Relaxed structures from a DFT study of the Σ13 (31-40) twin boundary in WC-type WC

They can include metastable forms and reference structures, such as a clean host or a free molecule. Learned potentials proposed many of the starting structures, and made any amorphous part.

One form of the boundary (34 C and 34 W atoms), relaxed in r2SCAN:
68
Lattice="2.8357 0 0 0 10.5018 0 0 0 24.113" pbc="T T T"
C 0.709 9.34 0.213
W 2.127 4.901 0.538
C 0.709 6.519 0.97
W 2.127 2.096 1.158
C 0.709 3.701 1.74
W 2.127 9.748 1.835
C 0.709 0.869 2.232
W 2.127 6.93 2.582
C 0.709 8.538 3.028
W 2.127 4.067 3.442
C 0.709 5.712 3.774
W 2.127 1.292 3.853
C 0.709 2.815 4.603
C 0.709 0.034 4.724
W 2.127 9.004 4.675
W 2.127 6.273 5.335
C 0.709 7.776 5.816
W 0.709 1.25 6.331
W 0.709 4.056 6.84
C 2.127 10.209 6.83
C 2.127 2.494 7.397
W 0.709 6.765 7.706
C 2.127 5.175 8.115
W 0.709 9.651 8.291
C 2.127 8.011 8.781
W 0.709 2.014 9.052
C 2.127 0.367 9.48
W 0.709 4.779 9.773
C 2.127 3.191 10.225
W 0.709 7.604 10.45
C 2.127 5.994 10.944
W 0.709 10.446 11.105
C 2.127 8.825 11.581
W 0.709 2.776 11.843
C 2.127 1.162 12.27
W 0.709 5.6 12.595
C 2.127 3.983 13.026
W 0.709 8.406 13.214
C 2.127 6.8 13.797
W 0.709 0.754 13.891
C 2.127 9.633 14.289
W 0.709 3.572 14.638
C 2.127 1.963 15.084
W 0.709 6.435 15.498
C 2.127 4.79 15.831
W 0.709 9.21 15.909
W 0.709 1.497 16.731
C 2.127 7.687 16.659
C 2.127 10.468 16.781
W 0.709 4.229 17.391
C 2.127 2.726 17.872
W 2.127 9.252 18.388
C 0.709 0.293 18.886
W 2.127 6.446 18.896
C 0.709 8.007 19.454
W 2.127 3.736 19.762
C 0.709 5.326 20.172
W 2.127 0.851 20.347
C 0.709 2.491 20.838
W 2.127 8.488 21.109
C 0.709 10.135 21.537
W 2.127 5.723 21.829
C 0.709 7.31 22.281
W 2.127 2.897 22.506
C 0.709 4.508 23
W 2.127 0.056 23.162
C 0.709 1.677 23.637
W 2.127 7.725 23.899

One form of the boundary (34 C and 34 W atoms), relaxed in r2SCAN:
68
Lattice="2.8357 0 0 0 10.5018 0 0 0 24.2315" pbc="T T T"
W 0 9.607 0.17
C 1.418 0.745 0.601
W 0 6.796 0.768
C 1.418 8.4 1.34
W 0 3.976 1.483
C 1.418 5.58 1.89
W 0 1.174 2.194
C 1.418 2.811 2.718
W 0 8.773 2.998
C 1.418 10.42 3.356
W 0 5.947 3.497
C 1.418 7.466 4.15
W 0 3.275 4.398
W 0 0.509 4.857
C 1.418 4.877 4.855
C 1.418 2.06 5.526
W 0 7.143 5.902
C 1.418 5.485 6.207
W 0 9.742 6.905
C 1.418 8.177 7.163
W 0 2.056 7.275
C 1.418 0.496 7.945
W 0 4.934 7.855
C 1.418 3.332 8.368
W 0 7.714 8.774
C 1.418 6.09 9.121
W 0 0.094 9.541
C 1.418 8.942 9.95
W 0 2.905 10.07
C 1.418 1.316 10.65
W 0 5.705 10.772
C 1.418 4.099 11.237
W 0 8.539 11.55
C 1.418 6.915 11.964
W 0 0.895 12.286
C 1.418 9.757 12.717
W 0 3.706 12.884
C 1.418 2.101 13.456
W 0 6.526 13.599
C 1.418 4.922 14.006
W 0 9.328 14.31
C 1.418 7.691 14.834
W 0 1.729 15.114
C 1.418 0.081 15.471
W 0 4.555 15.612
C 1.418 3.036 16.266
W 0 7.227 16.514
C 1.418 5.625 16.971
W 0 9.993 16.973
C 1.418 8.442 17.641
W 0 3.358 18.018
C 1.418 5.017 18.322
W 0 0.76 19.02
C 1.418 2.325 19.279
W 0 8.446 19.391
W 0 5.568 19.971
C 1.418 10.006 20.061
C 1.418 7.17 20.483
W 0 2.788 20.889
C 1.418 4.411 21.236
W 0 10.408 21.657
C 1.418 1.559 22.066
W 0 7.596 22.185
C 1.418 9.186 22.766
W 0 4.797 22.888
C 1.418 6.403 23.353
W 0 1.963 23.666
C 1.418 3.586 24.08

One form of the boundary (34 C and 34 W atoms), relaxed in r2SCAN:
68
Lattice="2.8357 0 0 0 10.5018 0 0 0 24.1561" pbc="T T T"
C 0.709 8.224 0.264
W 2.127 3.709 0.501
C 0.709 5.352 0.916
W 2.127 0.888 1.214
C 0.709 2.49 1.652
W 2.127 8.614 1.923
W 2.127 5.791 2.501
C 0.709 10.198 2.466
C 0.709 7.398 3.036
W 2.127 2.878 3.283
C 0.709 4.534 3.584
W 2.127 0.088 4.199
C 0.709 1.667 4.307
W 2.127 7.79 4.73
W 2.127 4.982 5.085
C 0.709 9.27 5.331
C 0.709 6.515 5.722
W 0.709 2.423 6.231
C 2.127 0.93 6.686
W 0.709 5.137 7.321
W 0.709 7.96 7.474
C 2.127 3.539 7.563
W 0.709 0.323 8.213
C 2.127 6.445 8.249
C 2.127 9.197 8.649
W 0.709 3.071 9.162
C 2.127 1.452 9.504
W 0.709 5.987 9.876
C 2.127 4.337 10.291
W 0.709 8.803 10.397
C 2.127 7.226 10.957
W 0.709 1.069 11.157
C 2.127 9.976 11.616
W 0.709 3.907 11.875
C 2.127 2.277 12.342
W 0.709 6.793 12.579
C 2.127 5.149 12.994
W 0.709 9.614 13.292
C 2.127 8.012 13.73
W 0.709 1.888 14.001
C 2.127 0.304 14.544
W 0.709 4.711 14.579
C 2.127 3.103 15.114
W 0.709 7.624 15.361
C 2.127 5.968 15.662
W 0.709 10.414 16.277
C 2.127 8.835 16.385
W 0.709 2.711 16.808
W 0.709 5.52 17.163
C 2.127 1.232 17.409
C 2.127 3.987 17.801
W 2.127 8.079 18.309
C 0.709 9.571 18.764
W 2.127 5.365 19.399
W 2.127 2.542 19.552
C 0.709 6.962 19.641
C 0.709 4.057 20.327
W 2.127 10.179 20.291
C 0.709 1.305 20.728
W 2.127 7.43 21.24
C 0.709 9.05 21.582
W 2.127 4.514 21.954
C 0.709 6.165 22.369
W 2.127 1.699 22.475
C 0.709 3.276 23.035
W 2.127 9.433 23.235
C 0.709 0.526 23.694
W 2.127 6.595 23.953

The cleaved cell (34 C and 34 W atoms, net moment 0.6 μB), relaxed in r2SCAN:
68
Lattice="2.8357 0 0 0 10.5018 0 0 0 37.113" pbc="T T F"
W 0.712 1.177 6.864
C 2.13 10.286 7.292
W 0.712 4.023 7.522
C 2.13 2.459 7.913
W 0.712 6.776 8.233
C 2.13 5.21 8.649
W 0.712 9.658 8.787
C 2.13 8.036 9.273
W 0.712 2.002 9.544
C 2.13 0.367 9.981
W 0.712 4.804 10.282
C 2.13 3.195 10.727
W 0.712 7.627 10.933
C 2.13 6.02 11.448
W 0.712 10.454 11.605
C 2.13 8.836 12.076
W 0.712 2.788 12.343
C 2.13 1.171 12.766
W 0.712 5.617 13.097
C 2.13 3.999 13.525
W 0.712 8.417 13.712
C 2.13 6.815 14.297
W 0.712 0.765 14.39
C 2.13 9.644 14.787
W 0.712 3.584 15.136
C 2.13 1.974 15.583
W 0.712 6.445 16
C 2.13 4.799 16.33
W 0.712 9.22 16.409
W 0.712 1.506 17.229
C 2.13 7.696 17.161
C 2.13 10.477 17.281
W 0.712 4.237 17.891
C 2.13 2.734 18.367
W 2.13 9.261 18.888
C 0.712 0.3 19.39
W 2.13 6.456 19.387
C 0.712 8.015 19.951
W 2.13 3.737 20.26
C 0.712 5.332 20.658
W 2.13 0.852 20.853
C 0.712 2.491 21.337
W 2.13 8.498 21.611
C 0.712 10.139 22.047
W 2.13 5.733 22.312
C 0.712 7.32 22.777
W 2.13 2.894 23.003
C 0.712 4.512 23.471
W 2.13 0.06 23.677
C 0.712 1.676 24.152
W 2.13 7.74 24.401
C 0.712 9.354 24.851
W 2.13 4.914 25.103
C 0.712 6.53 25.564
W 2.13 2.082 25.788
C 0.712 3.697 26.255
W 2.13 9.759 26.487
C 0.712 0.87 26.946
W 2.13 6.925 27.193
C 0.712 8.553 27.646
W 2.13 4.073 27.913
C 0.712 5.713 28.367
W 2.13 1.28 28.598
C 0.712 2.845 28.853
W 2.13 8.998 29.29
C 0.712 0.023 29.556
W 2.13 6.263 29.928
C 0.712 7.67 30.249
